Relaxed crystal structures

Tb3NS3 (Pnma), relaxed in r2SCAN:
{"group": "Pnma", "cell": {"a": 11.979, "b": 3.842, "c": 12.907}, "sites": [["Tb", "4c", 0.0481, 0.25, 0.1433], ["Tb", "4c", 0.0665, 0.25, 0.6318], ["Tb", "4c", 0.2115, 0.25, 0.8599], ["N", "4c", 0.0348, 0.25, 0.7982], ["S", "4c", 0.0933, 0.25, 0.4002], ["S", "4c", 0.276, 0.25, 0.1919], ["S", "4c", 0.3671, 0.25, 0.4907]]}

TbAsS (Pnma), relaxed in r2SCAN:
{"group": "Pnma", "cell": {"a": 17.023, "b": 3.822, "c": 3.861}, "sites": [["Tb", "4c", 0.1456, 0.25, 0.7341], ["As", "4c", 0.0015, 0.25, 0.2145], ["S", "4c", 0.313, 0.25, 0.7366]]}

TbAsS (Cmce), relaxed in r2SCAN:
{"group": "Cmce", "cell": {"a": 5.433, "b": 5.421, "c": 17.034}, "sites": [["Tb", "8f", 0, 0.2411, 0.1455], ["As", "8d", 0.2722, 0, 0], ["S", "8f", 0, 0.2431, 0.313]]}

TbSeS (P21/c), relaxed in r2SCAN:
{"group": "P2_1/c", "cell": {"a": 8.059, "b": 3.994, "c": 8.079, "beta": 89.87}, "sites": [["Tb", "4e", 0.2856, 0.279, 0.3731], ["S", "4e", 0.631, 0.2581, 0.3745], ["Se", "4e", 1.0019, 0.8048, 0.3793]]}

KTbS2 (R-3m), relaxed in r2SCAN:
{"group": "R-3m", "cell": {"a": 4.056, "c": 21.957}, "sites": [["K", "3a", 0, 0, 0], ["Tb", "3b", 0, 0, 0.5], ["S", "6c", 0, 0, 0.2345]]}

Tb2TiN2S2 (I4/mmm), relaxed in r2SCAN:
{"group": "I4/mmm", "cell": {"a": 3.96, "c": 14.155}, "sites": [["Ti", "2a", 0, 0, 0], ["N", "4c", 0, 0.5, 0], ["S", "4e", 0, 0, 0.1776], ["Tb", "4e", 0, 0, 0.3845]]}

La2TiN2S2 (I4/mmm), no spin, relaxed in r2SCAN:
{"group": "I4/mmm", "cell": {"a": 4.091, "c": 14.745}, "sites": [["La", "4e", 0, 0, 0.3821], ["Ti", "2a", 0, 0, 0], ["N", "4c", 0, 0.5, 0], ["S", "4e", 0, 0, 0.1732]]}

Tb2TiN2S2 (Cmce), relaxed in r2SCAN:
{"group": "Cmce", "cell": {"a": 14.439, "b": 5.586, "c": 5.586}, "sites": [["Tb", "8d", 0.3824, 0, 0], ["Ti", "4a", 0, 0, 0], ["N", "8f", 0, 0.2054, 0.2947], ["S", "8d", 0.1747, 0, 0]]}

Tb2HfN2S2 (Cmce), relaxed in r2SCAN:
{"group": "Cmce", "cell": {"a": 14.522, "b": 5.818, "c": 5.818}, "sites": [["Tb", "8d", 0.3801, 0, 0], ["Hf", "4a", 0, 0, 0], ["N", "8f", 0, 0.1822, 0.3178], ["S", "8d", 0.1764, 0, 0]]}

Tb2TiN2S2 (Cmce), relaxed in PBEsol:
{"group": "Cmce", "cell": {"a": 14.225, "b": 5.549, "c": 5.549}, "sites": [["Tb", "8d", 0.3821, 0, 0], ["Ti", "4a", 0, 0, 0], ["N", "8f", 0, 0.2085, 0.2916], ["S", "8d", 0.1761, 0, 0]]}

Tb2CrN2S2 (I4/mmm), relaxed in r2SCAN:
{"group": "I4/mmm", "cell": {"a": 3.866, "c": 14.242}, "sites": [["Tb", "4e", 0, 0, 0.3853], ["Cr", "2a", 0, 0, 0], ["N", "4c", 0, 0.5, 0], ["S", "4e", 0, 0, 0.1742]]}

TbCuS2 (P21/c), relaxed in r2SCAN:
{"group": "P2_1/c", "cell": {"a": 6.382, "b": 7.006, "c": 6.73, "beta": 97.49}, "sites": [["Tb", "4e", 0.3068, 0.0491, 0.1982], ["Cu", "4e", 0.0828, 0.6572, 0.0543], ["S", "4e", 0.0891, 0.385, 0.2802], ["S", "4e", 0.5762, 0.2734, -0.0025]]}

Tb2HfN2S2 (R3m), relaxed in r2SCAN:
{"group": "R3m", "cell": {"a": 3.794, "c": 30.888}, "sites": [["Tb", "3a", 0, 0, 0.8232], ["Tb", "3a", 0, 0, 0.6123], ["Hf", "3a", 0, 0, 0.4077], ["N", "3a", 0, 0, 0.7439], ["N", "3a", 0, 0, 0.4718], ["S", "3a", 0, 0, -0.0047], ["S", "3a", 0, 0, 0.2254]]}

Tb2HfN2S2 (P2/m), relaxed in r2SCAN:
{"group": "P2/m", "cell": {"a": 6.611, "b": 3.79, "c": 10.52, "beta": 102.48}, "sites": [["Tb", "1c", 0, 0, 0.5], ["Tb", "1h", 0.5, 0.5, 0.5], ["Tb", "2n", 0.7125, 0.5, 0.1384], ["Hf", "2m", 0.2033, 0, 0.106], ["N", "2m", 0.883, 0, 0.0926], ["N", "2n", 0.3456, 0.5, 0.091], ["S", "2m", 0.6128, 0, 0.3432], ["S", "2n", 0.116, 0.5, 0.3474]]}

Tb2HfN2S2 (P21/c), relaxed in r2SCAN:
{"group": "P2_1/a", "cell": {"a": 6.579, "b": 7.632, "c": 10.517, "beta": 101.68}, "sites": [["Tb", "4e", 0.7505, 0.1246, 0.4995], ["Tb", "4e", 0.9645, 0.6181, 0.1406], ["Hf", "4e", 0.9499, 0.1308, 0.1024], ["N", "4e", 0.6223, 0.1424, 0.0886], ["N", "4e", 0.6055, 0.6091, 0.0945], ["S", "4e", 0.3686, 0.1251, 0.3476], ["S", "4e", 0.3636, 0.626, 0.3441]]}
